Relaxed structures: Ir(001) on HfO2(001) (tetragonal zirconia structure)

The metal film is strained to fit the substrate, and the learned potential PET-MAD placed it. DFT then relaxed the substrate's upper half and the film's two nearest planes, with the rest of the film rigid.

The substrate's slab alone (20 Hf and 40 O atoms), relaxed in r2SCAN+rVV10:
60
Lattice="3.5686 7.1372 0 -7.1372 3.5686 0 0 0 28.3875" pbc="T T F"
O -5.413 3.571 5.5
O -1.844 3.571 5.5
O 1.724 3.571 5.5
O -1.844 7.14 5.5
O 1.724 7.14 5.5
Hf -3.631 3.571 6.439
Hf -0.062 3.571 6.439
Hf -3.631 7.139 6.439
Hf -0.063 7.139 6.439
Hf 3.506 7.139 6.439
O -0.059 1.786 7.373
O -3.628 5.355 7.373
O -0.059 5.355 7.373
O -3.628 8.924 7.373
O -0.059 8.924 7.373
O -5.396 3.57 8.092
O -1.828 3.57 8.092
O 1.741 3.57 8.092
O -1.828 7.139 8.092
O 1.741 7.139 8.092
Hf -1.78 1.786 9.068
Hf -5.349 5.355 9.068
Hf -1.78 5.355 9.068
Hf 1.788 5.355 9.068
Hf -1.78 8.923 9.068
O -3.569 1.784 10.091
O 0 1.784 10.091
O -3.569 5.353 10.091
O 0 5.353 10.091
O -3.569 8.921 10.091
O -5.353 3.568 10.707
O -1.785 3.568 10.707
O 1.784 3.568 10.707
O -1.785 7.137 10.707
O 1.784 7.137 10.707
Hf -3.566 3.564 11.695
Hf 0.002 3.564 11.695
Hf -3.566 7.133 11.695
Hf 0.002 7.133 11.695
Hf -3.566 10.701 11.695
O -0.025 1.78 12.659
O -3.594 5.348 12.659
O -0.025 5.348 12.659
O -3.594 8.917 12.659
O -0.025 8.917 12.659
O -5.393 3.564 13.403
O -1.825 3.564 13.403
O 1.744 3.564 13.403
O -1.825 7.132 13.403
O 1.744 7.132 13.403
Hf -1.835 1.78 14.329
Hf -5.404 5.348 14.329
Hf -1.836 5.348 14.329
Hf 1.733 5.348 14.329
Hf -1.836 8.917 14.329
O -0.048 1.78 15.264
O -3.616 5.348 15.264
O -0.048 5.348 15.264
O -3.617 8.917 15.264
O -0.048 8.917 15.264

The strained film alone (36 Ir atoms), relaxed in r2SCAN+rVV10:
36
Lattice="3.5686 7.1372 0 -7.1372 3.5686 0 0 0 28.3875" pbc="T T F"
Ir -0.413 1.86 17.489
Ir -2.792 3.05 17.489
Ir -5.171 4.239 17.489
Ir 0.777 4.239 17.489
Ir -1.602 5.429 17.489
Ir -3.982 6.618 17.489
Ir 1.966 6.618 17.489
Ir -0.413 7.808 17.489
Ir -2.792 8.998 17.489
Ir -2.196 1.265 19.345
Ir -4.575 2.455 19.345
Ir -6.955 3.645 19.345
Ir -1.007 3.645 19.345
Ir -3.386 4.834 19.345
Ir -5.765 6.024 19.345
Ir 0.183 6.024 19.345
Ir -2.196 7.213 19.345
Ir -4.576 8.403 19.345
Ir -0.412 1.861 21.313
Ir -2.791 3.051 21.313
Ir -5.17 4.24 21.313
Ir 0.778 4.24 21.313
Ir -1.601 5.43 21.313
Ir -3.98 6.619 21.313
Ir 1.967 6.619 21.313
Ir -0.412 7.809 21.313
Ir -2.791 8.998 21.313
Ir -2.196 1.266 23.23
Ir -4.575 2.456 23.23
Ir -6.954 3.646 23.23
Ir -1.006 3.646 23.23
Ir -3.386 4.835 23.23
Ir -5.765 6.024 23.23
Ir 0.183 6.024 23.23
Ir -2.196 7.214 23.23
Ir -4.575 8.404 23.23
